Relaxed structures: Fm-3m SrF2(110) on I4/m Ba2CaWO6(001)

3 cells of SrF2(110) on 2 of Ba2CaWO6(001), with [001] along [100]; the film is strained by +2.6% and −3.3% in the plane and +0.5% along its normal. The learned potential PET-MAD placed the film on the substrate, for up to three pairs of terminations. DFT then relaxed up to 6 Å on each side of the interface, with the rest of the substrate held and the rest of the film rigid, and the same atoms of each slab alone.

The interface (20 Ba, 10 Ca, 54 F, 60 O, 27 Sr and 10 W atoms), relaxed in r2SCAN+rVV10:
181
Lattice="5.9248 0 0 0 11.8495 0 0 0 51.2" pbc="T T F"
O 0.256 5.586 6.569
O 0.256 11.511 6.569
O 2.94 3.073 6.92
Ba 5.882 3.109 6.859
Ba 2.755 5.875 6.87
O 2.94 8.998 6.92
Ba 5.882 9.034 6.859
Ba 2.755 11.8 6.87
Ca 5.881 0.01 8.796
O 4.086 1.411 8.773
O 1.399 1.8 8.788
W 2.94 2.955 8.835
Ca 5.881 5.935 8.796
O 4.086 7.336 8.773
O 1.399 7.724 8.788
W 2.94 8.879 8.835
O 4.487 4.112 8.9
O 4.487 10.037 8.9
O 1.785 4.493 8.954
O 1.785 10.418 8.954
O 2.956 2.867 10.765
O 2.956 8.792 10.765
Ba 2.966 0.006 10.989
Ba 0.012 2.97 10.982
Ba 2.966 5.931 10.989
Ba 0.012 8.895 10.982
O 5.916 0.013 11.126
O 5.916 5.938 11.126
W 0 0 13.046
O 1.396 1.32 13.046
O 4.605 1.396 13.046
Ca 2.962 2.962 13.046
O 1.32 4.529 13.046
O 4.529 4.605 13.046
W 0 5.925 13.046
O 1.396 7.245 13.046
O 4.605 7.321 13.046
Ca 2.962 8.887 13.046
O 1.32 10.453 13.046
O 4.529 10.53 13.046
O 0 0 14.967
O 0 5.925 14.967
Ba 2.962 0 15.141
Ba 0 2.962 15.141
Ba 2.962 5.925 15.141
Ba 0 8.887 15.141
O 2.962 2.962 15.315
O 2.962 8.887 15.315
Ca 0 0 17.236
O 1.566 1.643 17.236
O 4.282 1.566 17.236
W 2.962 2.962 17.236
O 4.359 4.282 17.236
O 1.643 4.359 17.236
Ca 0 5.925 17.236
O 4.282 7.491 17.236
O 1.566 7.567 17.236
W 2.962 8.887 17.236
O 4.359 10.207 17.236
O 1.643 10.283 17.236
O 2.962 2.962 19.158
O 2.962 8.887 19.158
Ba 2.962 0 19.332
Ba 0 2.962 19.332
Ba 2.962 5.925 19.332
Ba 0 8.887 19.332
O 0 0 19.506
O 0 5.925 19.506
O 4.625 7.368 21.312
Ca 2.941 8.895 21.32
O 4.613 1.439 21.381
Ca 2.941 2.968 21.401
O 4.454 4.648 21.38
O 4.491 10.564 21.4
W 5.898 0.026 21.452
O 1.41 1.3 21.457
O 1.253 4.508 21.526
W 5.872 5.93 21.451
O 1.396 7.212 21.485
O 1.279 10.44 21.487
O 5.819 0.044 23.373
O 5.733 5.974 23.384
Ba 5.922 8.903 23.412
Ba 2.903 5.839 23.534
O 3.245 8.669 23.479
Ba 2.972 0.079 23.559
O 3.139 2.964 23.69
Ba 5.888 2.961 23.659
W 2.932 8.874 25.223
O 1.616 10.204 25.229
O 1.557 7.596 25.3
O 1.571 1.623 25.441
O 1.57 4.304 25.444
W 2.896 2.958 25.523
O 4.216 10.219 25.519
O 4.209 1.589 25.8
O 4.211 4.318 25.828
Ca 0.015 6.031 25.812
Ca 0.05 11.74 25.775
O 4.13 7.648 25.953
F 2.62 2.908 27.684
F 5.71 10.992 27.987
F 5.767 6.58 28.059
Sr 4.004 0.897 28.265
Sr 4.058 4.823 28.326
Sr 4.298 8.765 28.254
F 2.791 10.661 28.314
F 5.401 2.836 28.464
F 2.842 6.859 28.466
F 2.573 0.982 30.216
Sr 1.21 6.79 30.226
F 5.667 8.775 30.206
Sr 1.198 10.757 30.18
F 5.503 0.79 30.292
Sr 1.001 2.843 30.283
F 2.587 4.692 30.261
F 5.534 4.89 30.329
F 2.713 8.798 30.314
Sr 4.08 0.861 32.32
F 2.563 2.835 32.328
F 5.564 2.839 32.32
Sr 4.08 4.824 32.332
F 2.602 6.781 32.305
F 5.607 6.816 32.311
Sr 4.112 8.777 32.314
F 5.612 10.73 32.299
F 2.588 10.772 32.29
F 2.632 0.871 34.359
F 5.547 0.869 34.359
Sr 1.127 2.845 34.359
F 2.632 4.82 34.359
F 5.547 4.819 34.359
Sr 1.127 6.795 34.359
F 2.632 8.77 34.359
F 5.547 8.768 34.359
Sr 1.127 10.745 34.359
Sr 4.089 0.87 36.411
F 2.584 2.844 36.411
F 5.594 2.845 36.411
Sr 4.089 4.82 36.411
F 2.584 6.794 36.411
F 5.594 6.795 36.411
Sr 4.089 8.77 36.411
F 2.584 10.743 36.411
F 5.594 10.745 36.411
F 2.632 0.871 38.464
F 5.547 0.869 38.464
Sr 1.127 2.845 38.464
F 2.632 4.82 38.464
F 5.547 4.819 38.464
Sr 1.127 6.795 38.464
F 2.632 8.77 38.464
F 5.547 8.768 38.464
Sr 1.127 10.745 38.464
Sr 4.09 0.871 40.492
F 2.584 2.844 40.529
F 5.6 2.844 40.528
Sr 4.09 4.821 40.492
F 2.584 6.794 40.529
F 5.6 6.794 40.528
Sr 4.09 8.771 40.492
F 2.584 10.743 40.529
F 5.6 10.743 40.528
F 2.626 0.868 42.536
F 5.55 0.867 42.535
F 2.626 4.817 42.536
F 5.55 4.817 42.535
F 2.626 8.767 42.536
F 5.55 8.767 42.535
Sr 1.126 2.842 42.635
Sr 1.126 6.792 42.635
Sr 1.126 10.742 42.635
Sr 4.09 0.866 44.453
Sr 4.09 4.815 44.453
Sr 4.09 8.765 44.453
F 2.69 2.84 44.605
F 5.491 2.841 44.602
F 2.69 6.79 44.605
F 5.491 6.791 44.602
F 2.69 10.74 44.605
F 5.491 10.741 44.602

The strained slab of Fm-3m SrF2(110) alone (54 F and 27 Sr atoms), relaxed in r2SCAN+rVV10:
81
Lattice="5.9248 0 0 0 11.8495 0 0 0 30.24" pbc="T T F"
F 2.692 2.836 6.928
F 5.489 2.837 6.928
F 2.691 6.787 6.926
F 5.49 6.787 6.927
F 2.688 10.736 6.926
F 5.494 10.736 6.928
Sr 4.091 0.86 7.083
Sr 4.091 4.812 7.082
Sr 4.09 8.762 7.082
Sr 1.129 2.839 8.89
Sr 1.128 6.789 8.891
Sr 1.128 10.738 8.893
F 2.627 0.863 8.994
F 5.554 0.864 8.994
F 2.627 4.813 8.995
F 5.553 4.812 8.993
F 2.626 8.764 8.994
F 5.553 8.763 8.994
Sr 4.091 0.865 11.041
F 2.584 2.84 11.006
F 5.598 2.839 11.007
Sr 4.091 4.814 11.041
F 2.584 6.789 11.006
F 5.599 6.789 11.006
Sr 4.09 8.764 11.04
F 2.585 10.739 11.007
F 5.599 10.739 11.006
F 2.633 0.866 13.068
F 5.548 0.865 13.068
Sr 1.129 2.841 13.068
F 2.633 4.816 13.068
F 5.548 4.815 13.068
Sr 1.129 6.791 13.068
F 2.633 8.766 13.068
F 5.548 8.764 13.068
Sr 1.129 10.74 13.068
Sr 4.091 0.866 15.12
F 2.586 2.84 15.12
F 5.595 2.841 15.12
Sr 4.091 4.816 15.12
F 2.586 6.79 15.12
F 5.595 6.791 15.12
Sr 4.091 8.765 15.12
F 2.586 10.739 15.12
F 5.595 10.741 15.12
F 2.633 0.866 17.172
F 5.548 0.865 17.173
Sr 1.129 2.841 17.173
F 2.633 4.816 17.172
F 5.548 4.815 17.173
Sr 1.129 6.791 17.173
F 2.633 8.766 17.172
F 5.548 8.764 17.173
Sr 1.129 10.74 17.173
Sr 4.091 0.867 19.201
F 2.585 2.84 19.238
F 5.602 2.84 19.237
Sr 4.091 4.817 19.201
F 2.585 6.79 19.238
F 5.602 6.789 19.237
Sr 4.091 8.767 19.201
F 2.585 10.739 19.238
F 5.602 10.739 19.237
F 2.627 0.863 21.245
F 5.551 0.863 21.243
F 2.627 4.813 21.245
F 5.551 4.813 21.243
F 2.627 8.763 21.245
F 5.551 8.763 21.243
Sr 1.128 2.838 21.344
Sr 1.128 6.788 21.344
Sr 1.128 10.738 21.344
Sr 4.091 0.861 23.161
Sr 4.091 4.811 23.161
Sr 4.091 8.761 23.161
F 2.691 2.836 23.314
F 5.493 2.837 23.311
F 2.691 6.786 23.314
F 5.493 6.787 23.311
F 2.691 10.736 23.314
F 5.493 10.736 23.311

The interface (20 Ba, 10 Ca, 54 F, 60 O, 27 Sr and 10 W atoms), relaxed in r2SCAN+rVV10:
181
Lattice="5.9248 0 0 0 11.8495 0 0 0 51.2" pbc="T T F"
Ca 2.965 2.96 6.601
Ca 2.965 8.885 6.601
O 1.341 1.306 6.771
O 4.62 1.337 6.781
O 1.31 4.583 6.787
O 4.59 4.616 6.788
O 1.341 7.23 6.771
O 4.62 7.261 6.781
O 1.31 10.508 6.787
O 4.59 10.54 6.788
W 0.003 0 6.989
W 0.003 5.924 6.989
O 0.006 0.006 8.795
Ba 2.967 0 8.766
Ba 0.004 2.962 8.763
O 0.006 5.931 8.795
Ba 2.967 5.925 8.766
Ba 0.004 8.887 8.763
O 2.962 2.955 8.953
O 2.962 8.88 8.953
O 4.269 1.552 10.918
O 1.556 1.654 10.916
W 2.962 2.96 10.889
O 4.37 4.267 10.908
O 1.655 4.366 10.911
O 4.269 7.476 10.918
O 1.556 7.578 10.916
W 2.962 8.885 10.889
O 4.37 10.191 10.908
O 1.655 10.291 10.911
Ca 0 5.922 10.995
Ca 0 11.847 10.995
O 2.962 2.962 12.837
O 2.962 8.887 12.837
Ba 2.962 0 13.012
Ba 0 2.962 13.012
Ba 2.962 5.925 13.012
Ba 0 8.887 13.012
O 0 0 13.186
O 0 5.925 13.186
W 0 0 15.107
O 1.396 1.32 15.107
O 4.605 1.396 15.107
Ca 2.962 2.962 15.107
O 1.32 4.529 15.107
O 4.529 4.605 15.107
W 0 5.925 15.107
O 1.396 7.245 15.107
O 4.605 7.321 15.107
Ca 2.962 8.887 15.107
O 1.32 10.453 15.107
O 4.529 10.53 15.107
O 0 0 17.028
O 0 5.925 17.028
Ba 2.962 0 17.203
Ba 0 2.962 17.203
Ba 2.962 5.925 17.203
Ba 0 8.887 17.203
O 2.962 2.962 17.377
O 2.962 8.887 17.377
Ca 0 0 19.298
O 1.566 1.643 19.298
O 4.282 1.566 19.298
W 2.962 2.962 19.298
O 4.359 4.282 19.298
O 1.643 4.359 19.298
Ca 0 5.925 19.298
O 4.282 7.491 19.298
O 1.566 7.567 19.298
W 2.962 8.887 19.298
O 4.359 10.207 19.298
O 1.643 10.283 19.298
O 2.945 2.93 21.23
O 2.946 8.901 21.21
Ba 2.947 5.909 21.324
Ba 2.951 0.023 21.35
Ba 5.918 2.988 21.37
Ba 0.009 8.871 21.379
O 0.096 5.913 21.52
O 0.108 0.021 21.624
O 4.423 4.719 23.311
O 1.484 7.142 23.439
O 4.719 7.41 23.404
O 4.42 10.623 23.396
O 4.758 1.532 23.493
O 1.208 4.39 23.496
W 0 5.876 23.458
Ca 2.968 8.826 23.463
W 5.912 0.019 23.556
Ca 2.978 2.969 23.639
O 1.213 10.325 23.628
O 1.543 1.146 23.7
O 5.878 5.92 25.333
Ba 2.989 6.006 25.338
Ba 2.924 11.44 25.396
O 5.706 11.793 25.439
Ba 5.873 8.804 25.482
Ba 5.861 2.95 25.674
O 3.191 8.808 25.79
O 3.321 3.487 25.886
F 1.816 6.301 28.003
F 4.581 6.342 28.116
F 1.833 10.48 28.111
Sr 3.24 4.225 28.239
Sr 3.202 8.385 28.198
F 4.707 10.34 28.206
F 1.76 2.259 28.265
F 4.832 2.331 28.252
Sr 3.343 0.47 28.578
Sr 0.262 6.329 30.058
F 4.726 4.333 30.238
F 1.783 4.367 30.235
F 1.755 8.314 30.184
F 4.719 8.326 30.209
Sr 0.308 10.276 30.192
Sr 0.332 2.402 30.287
F 1.821 0.398 30.387
F 4.791 0.417 30.409
F 1.743 6.341 32.249
F 1.785 2.397 32.32
F 4.76 2.399 32.321
Sr 3.265 4.388 32.292
F 4.781 6.335 32.25
Sr 3.262 8.287 32.271
F 1.764 10.258 32.291
F 4.771 10.261 32.293
Sr 3.272 0.394 32.389
F 1.808 0.406 34.343
F 4.723 0.404 34.344
Sr 0.304 2.38 34.344
F 1.808 4.356 34.343
F 4.723 4.354 34.344
Sr 0.304 6.33 34.344
F 1.808 8.306 34.343
F 4.723 8.304 34.344
Sr 0.304 10.28 34.344
Sr 3.266 0.405 36.396
F 1.761 2.379 36.396
F 4.771 2.381 36.396
Sr 3.266 4.355 36.396
F 1.761 6.329 36.396
F 4.771 6.331 36.396
Sr 3.266 8.305 36.396
F 1.761 10.279 36.396
F 4.771 10.28 36.396
F 1.808 0.406 38.448
F 4.723 0.404 38.448
Sr 0.304 2.38 38.449
F 1.808 4.356 38.448
F 4.723 4.354 38.448
Sr 0.304 6.33 38.449
F 1.808 8.306 38.448
F 4.723 8.304 38.448
Sr 0.304 10.28 38.449
Sr 3.267 0.406 40.476
F 1.76 2.379 40.514
F 4.777 2.379 40.513
Sr 3.267 4.356 40.476
F 1.76 6.329 40.514
F 4.777 6.329 40.513
Sr 3.267 8.306 40.476
F 1.76 10.279 40.514
F 4.777 10.279 40.513
F 1.802 0.403 42.521
F 4.726 0.403 42.519
F 1.802 4.353 42.521
F 4.726 4.353 42.519
F 1.802 8.303 42.521
F 4.726 8.302 42.519
Sr 0.303 2.378 42.62
Sr 0.303 6.327 42.62
Sr 0.303 10.277 42.62
Sr 3.266 0.401 44.437
Sr 3.266 4.351 44.437
Sr 3.266 8.3 44.437
F 1.867 2.375 44.59
F 4.668 2.376 44.586
F 1.867 6.325 44.59
F 4.668 6.326 44.586
F 1.867 10.275 44.59
F 4.668 10.276 44.586
